Relaxed surfaces of Fe3V6Mn (R-3m)

Miller indices refer to the conventional cell with roughly a = 4.1 Å, c = 25.4 Å. A slab's termination, or an adsorbate's site, needn't be the most stable one. Unless it was free, the lattice is the bulk crystal's, which may come from another functional.

A (0001) slab (6 Fe, 2 Mn and 12 V atoms, net moment 1 μB), relaxed in r2SCAN with the first 8 atoms held:
20
Lattice="4.0992 0 0 -2.0496 3.55 0 0 0 30.8764" pbc="T T F"
V 0 0 12.407
V 0 2.367 13.322
V 2.05 1.183 14.199
Fe 0 0 14.986
Fe 0 2.367 15.89
Fe 2.05 1.183 16.66
V 0 0 17.508
V 0 2.367 18.384
Fe 0 0 7.384
Fe 0 2.367 8.092
V 2.05 1.183 8.823
V 0 0 9.764
V 0 2.367 10.649
Mn 2.05 1.183 11.54
V 2.05 1.183 19.26
Mn 0 0 20.162
V 0 2.367 20.987
V 2.05 1.183 21.937
V 0 0 22.75
Fe 0 2.367 23.42

A (0001) slab (6 Fe, 2 Mn and 12 V atoms, net moment 2.9 μB), relaxed in r2SCAN with the first 9 atoms held:
20
Lattice="4.0992 0 0 -2.0496 3.55 0 0 0 30.9054" pbc="T T F"
V 0 0 11.706
Fe 0 2.367 12.493
Fe 2.05 1.183 13.397
Fe 0 0 14.167
V 0 2.367 15.015
V 2.05 1.183 15.89
V 0 0 16.772
Mn 0 2.367 17.677
V 2.05 1.183 18.524
V 0 2.367 7.358
V 2.05 1.183 8.389
Mn 0 0 9.156
V 0 2.367 9.913
V 2.05 1.183 10.832
V 0 0 19.428
V 0 2.367 20.339
Fe 2.05 1.183 21.137
Fe 0 0 22.088
Fe 0 2.367 22.763
V 2.05 1.183 23.525

A (10-11) slab (18 Fe, 6 Mn and 36 V atoms), relaxed in r2SCAN with the first 24 atoms held:
60
Lattice="4.0992 0 0 0 17.3827 0 0 0 24.7758" pbc="T T F"
Fe 0 1.448 10.462
Fe 2.05 10.139 10.462
V 2.05 7.702 10.797
V 0 16.393 10.797
Mn 2.05 5.087 11.156
Mn 0 13.778 11.156
V 2.05 2.45 11.519
V 0 11.141 11.519
Fe 0 8.642 11.862
Fe 2.05 17.334 11.862
V 0 6.087 12.213
V 2.05 14.778 12.213
V 0 3.478 12.572
V 2.05 12.169 12.572
Fe 0 1.008 12.911
Fe 2.05 9.699 12.911
V 2.05 7.155 13.261
V 0 15.846 13.261
V 2.05 4.513 13.624
V 0 13.204 13.624
Fe 2.05 1.931 13.979
Fe 0 10.623 13.979
V 0 8.185 14.314
V 2.05 16.876 14.314
V 0 7.531 7.376
V 2.05 16.222 7.376
Mn 0 4.631 7.589
Mn 2.05 13.322 7.589
V 0 1.787 8.067
V 2.05 10.479 8.067
Fe 2.05 8.141 8.489
Fe 0 16.832 8.489
V 2.05 5.647 8.616
V 0 14.338 8.616
V 2.05 3.02 9.032
V 0 11.712 9.032
Fe 2.05 0.588 9.338
Fe 0 9.28 9.338
V 0 6.645 9.677
V 2.05 15.337 9.677
V 0 4.021 10.073
V 2.05 12.712 10.073
Mn 0 5.579 14.693
Mn 2.05 14.27 14.693
V 0 2.974 15.036
V 2.05 11.665 15.036
Fe 0 0.423 15.395
Fe 2.05 9.114 15.395
V 2.05 6.569 15.72
V 0 15.26 15.72
V 2.05 3.969 16.112
V 0 12.66 16.112
Fe 2.05 1.519 16.287
Fe 0 10.21 16.287
V 0 7.687 16.813
V 2.05 16.378 16.813
V 0 5.116 16.989
V 2.05 13.808 16.989
Fe 0 2.359 17.309
Fe 2.05 11.051 17.309

A (10-14) slab (24 Fe, 8 Mn and 48 V atoms), relaxed in r2SCAN with the first 32 atoms held:
80
Lattice="4.0992 0 0 0 19.6514 0 0 0 26.4467" pbc="T T F"
Fe 0 3.804 11.049
Fe 0 13.63 11.049
V 0 8.695 11.061
V 0 18.521 11.061
Mn 2.05 0.232 11.662
Fe 2.05 5.167 11.65
Mn 2.05 10.058 11.662
Fe 2.05 14.993 11.65
V 0 1.544 12.291
Fe 0 6.411 12.317
V 0 11.37 12.291
Fe 0 16.237 12.317
V 2.05 2.916 12.887
V 2.05 7.725 12.945
V 2.05 12.742 12.887
V 2.05 17.551 12.945
V 0 4.255 13.502
V 0 14.081 13.502
V 0 9.062 13.56
V 0 18.888 13.56
V 2.05 0.579 14.172
Fe 2.05 5.515 14.16
V 2.05 10.405 14.172
Fe 2.05 15.34 14.16
Mn 0 1.942 14.773
Fe 0 6.877 14.761
Mn 0 11.768 14.773
Fe 0 16.703 14.761
V 2.05 3.254 15.402
Fe 2.05 8.121 15.427
V 2.05 13.08 15.402
Fe 2.05 17.947 15.427
V 0 0.883 7.332
V 0 5.37 7.313
V 0 10.709 7.332
V 0 15.196 7.313
Fe 2.05 2.19 8.045
V 2.05 7.052 7.976
Fe 2.05 12.016 8.045
V 2.05 16.878 7.976
Fe 0 3.437 8.595
Mn 0 8.328 8.603
Fe 0 13.263 8.595
Mn 0 18.153 8.603
Fe 2.05 4.692 9.11
V 2.05 9.655 9.125
Fe 2.05 14.517 9.11
V 2.05 19.481 9.125
V 0 1.161 9.732
V 0 10.987 9.732
V 0 5.995 9.797
V 0 15.821 9.797
V 2.05 2.54 10.385
V 2.05 7.334 10.407
V 2.05 12.365 10.385
V 2.05 17.16 10.407
V 0 4.629 16.038
V 0 14.455 16.038
V 0 9.416 16.053
V 0 19.242 16.053
V 2.05 0.957 16.712
V 2.05 5.978 16.692
V 2.05 10.783 16.712
V 2.05 15.804 16.692
V 0 2.281 17.344
Fe 0 7.228 17.344
V 0 12.107 17.344
Fe 0 17.053 17.344
Mn 2.05 3.652 17.794
Fe 2.05 8.562 17.793
Mn 2.05 13.477 17.794
Fe 2.05 18.388 17.793
V 0 4.832 18.499
Fe 0 9.692 18.453
V 0 14.658 18.499
Fe 0 19.518 18.453
V 2.05 1.216 19.05
V 2.05 6.401 19.118
V 2.05 11.042 19.05
V 2.05 16.227 19.118

A (01-15) slab (24 Fe, 8 Mn and 48 V atoms), relaxed in r2SCAN with the first 40 atoms held:
80
Lattice="4.0992 0 0 0 20.8947 0 0 0 24.8679" pbc="T T F"
V 2.05 6.059 10.206
V 0 8.177 10.226
V 2.05 10.291 10.242
V 0 16.506 10.206
V 2.05 18.625 10.226
V 0 20.738 10.242
V 2.05 1.991 10.282
Fe 0 4.055 10.265
V 0 12.439 10.282
Fe 2.05 14.503 10.265
Fe 0 1.97 11.703
Fe 2.05 4.019 11.676
V 0 6.11 11.677
Mn 2.05 8.253 11.713
V 0 10.375 11.736
Fe 2.05 12.417 11.703
Fe 0 14.467 11.676
V 2.05 16.558 11.677
Mn 0 18.7 11.713
V 2.05 20.823 11.736
V 0 4.048 13.132
V 2.05 14.496 13.132
Fe 2.05 2.045 13.191
V 2.05 6.167 13.152
V 0 8.281 13.168
V 2.05 10.428 13.208
Fe 0 12.492 13.191
V 0 16.614 13.152
V 2.05 18.728 13.168
V 0 20.876 13.208
Fe 0 2.009 14.602
V 2.05 4.1 14.603
Mn 0 6.242 14.639
Fe 0 10.407 14.629
Fe 2.05 12.456 14.602
V 0 14.547 14.603
Mn 2.05 16.69 14.639
Fe 2.05 20.854 14.629
V 2.05 8.365 14.662
V 0 18.812 14.662
V 2.05 1.67 7.306
V 0 7.869 7.281
V 2.05 10.247 7.282
V 0 12.117 7.306
V 2.05 18.317 7.281
V 0 20.694 7.282
V 0 4.098 7.352
Fe 2.05 6.22 7.399
V 2.05 14.545 7.352
Fe 0 16.667 7.399
V 0 1.935 8.736
Fe 2.05 3.981 8.723
V 2.05 8.163 8.743
V 2.05 12.382 8.736
Fe 0 14.428 8.723
V 0 18.611 8.743
Fe 0 6.014 8.764
Mn 0 10.264 8.798
Fe 2.05 16.462 8.764
Mn 2.05 20.711 8.798
V 2.05 2.04 16.02
V 0 12.488 16.02
Fe 0 0.044 16.144
V 0 4.132 16.074
V 2.05 6.304 16.128
Fe 2.05 10.492 16.144
V 2.05 14.579 16.074
V 0 16.751 16.128
V 0 8.394 16.15
V 2.05 18.841 16.15
Fe 2.05 8.429 17.471
Fe 0 10.416 17.457
Fe 0 18.876 17.471
Fe 2.05 20.863 17.457
V 0 2.006 17.561
Mn 2.05 4.152 17.596
V 0 6.274 17.641
V 2.05 12.453 17.561
Mn 0 14.599 17.596
V 2.05 16.722 17.641

A (01-12) slab (18 Fe, 6 Mn and 36 V atoms), relaxed in r2SCAN with the first 20 atoms held:
60
Lattice="4.0992 0 0 0 17.8595 0 0 0 24.1684" pbc="T T F"
V 2.05 3.385 10.703
V 0 7.966 10.735
V 2.05 12.315 10.703
V 0 16.896 10.735
Fe 0 1.409 11.387
V 2.05 5.924 11.401
Fe 0 10.339 11.387
V 2.05 14.854 11.401
V 0 3.922 12.078
Fe 2.05 8.412 12.085
V 0 12.852 12.078
Fe 2.05 17.341 12.085
V 2.05 1.914 12.753
V 0 6.494 12.785
V 2.05 10.844 12.753
V 0 15.423 12.785
Fe 0 0.04 13.465
Mn 2.05 4.481 13.459
Fe 0 8.97 13.465
Mn 2.05 13.41 13.459
V 0 3.924 7.222
V 0 12.854 7.222
V 2.05 0.064 7.33
V 2.05 8.994 7.33
Fe 2.05 2.317 8.024
V 0 6.662 8.015
Fe 2.05 11.246 8.024
V 0 15.592 8.015
Fe 0 0.454 8.634
V 2.05 4.862 8.635
Fe 0 9.384 8.634
V 2.05 13.792 8.635
V 2.05 7.434 9.303
V 2.05 16.363 9.303
V 0 2.866 9.391
V 0 11.796 9.391
Mn 0 5.423 10.016
Mn 0 14.353 10.016
Fe 2.05 0.986 10.057
Fe 2.05 9.916 10.057
V 0 2.435 14.157
V 2.05 7.02 14.199
V 0 11.365 14.157
V 2.05 15.95 14.199
Fe 2.05 0.476 14.753
V 0 5.023 14.82
Fe 2.05 9.406 14.753
V 0 13.953 14.82
Fe 0 7.459 15.515
Fe 0 16.388 15.515
V 2.05 2.968 15.551
V 2.05 11.898 15.551
V 0 0.913 16.166
V 0 9.843 16.166
V 2.05 5.574 16.341
V 2.05 14.504 16.341
Fe 2.05 8.298 16.769
Fe 2.05 17.228 16.769
Mn 0 3.614 16.892
Mn 0 12.544 16.892
